Relaxed structures: ScAl2P3

Films of ScAl2P3 with (11-20) faces were cut to different thicknesses. Each has the bulk's composition, and bare surfaces. Indices refer to the conventional cell of the ordered crystal (P-6m2). The in-plane lattice was held at the bulk's, and all atoms relaxed.

ScAl2P3 (P-6m2), relaxed in PBE (GPAW):
{"group": "P-6m2", "cell": {"a": 3.625, "c": 9.041}, "sites": [["Al", "2i", "2/3", "1/3", 0.158], ["P", "1a", 0, 0, 0], ["P", "2h", "1/3", "2/3", 0.3121], ["Sc", "1f", "2/3", "1/3", 0.5]]}

The (11-20) surface of ScAl2P3 (P-6m2), 3.6 Å film, relaxed in PBE (GPAW):
12
Lattice="9.039 0 0 0 6.2805 0 0 0 14.8127" pbc="T T F"
P 0 3.706 6.078
P 2.805 0.589 6.328
P 6.234 0.589 6.328
Sc 4.52 2.348 6.937
Al 1.38 2.141 7.441
Al 7.659 2.141 7.441
Al 1.38 5.281 7.371
Al 7.659 5.281 7.371
Sc 4.52 5.488 7.876
P 2.805 3.73 8.485
P 6.234 3.73 8.485
P 0 0.566 8.735

The (11-20) surface of ScAl2P3 (P-6m2), 5.4 Å film, relaxed in PBE (GPAW):
18
Lattice="9.039 0 0 0 6.2805 0 0 0 16.6253" pbc="T T F"
P 0 3.407 6.205
P 2.68 0.921 6.426
P 6.359 0.921 6.426
Sc 4.52 5.461 6.516
Al 1.469 5.16 6.863
Al 7.57 5.16 6.863
P 0 0.127 8.313
Sc 4.52 1.756 8.313
Al 1.416 2.234 8.313
Al 7.623 2.234 8.313
P 3.071 4.057 8.313
P 5.968 4.057 8.313
Al 1.469 5.16 9.762
Al 7.57 5.16 9.762
Sc 4.52 5.461 10.109
P 2.68 0.921 10.199
P 6.359 0.921 10.199
P 0 3.407 10.42

The (11-20) surface of ScAl2P3 (P-6m2), 7.3 Å film, relaxed in PBE (GPAW):
24
Lattice="9.039 0 0 0 6.2805 0 0 0 18.438" pbc="T T F"
P 0 3.783 5.951
P 2.808 0.676 6.13
P 6.231 0.676 6.13
Sc 4.52 5.14 6.55
Al 1.416 5.374 7.243
Al 7.623 5.374 7.243
Al 1.418 2.249 7.258
Al 7.621 2.249 7.258
Sc 4.52 1.736 8.095
P 2.926 3.843 8.283
P 6.113 3.843 8.283
P 0 0.649 8.51
P 0 3.789 9.928
P 2.926 0.702 10.155
P 6.113 0.702 10.155
Sc 4.52 4.876 10.343
Al 1.416 2.233 11.195
Al 7.623 2.233 11.195
Al 1.418 5.389 11.18
Al 7.621 5.389 11.18
Sc 4.52 1.999 11.888
P 2.808 3.816 12.308
P 6.231 3.816 12.308
P 0 0.643 12.487
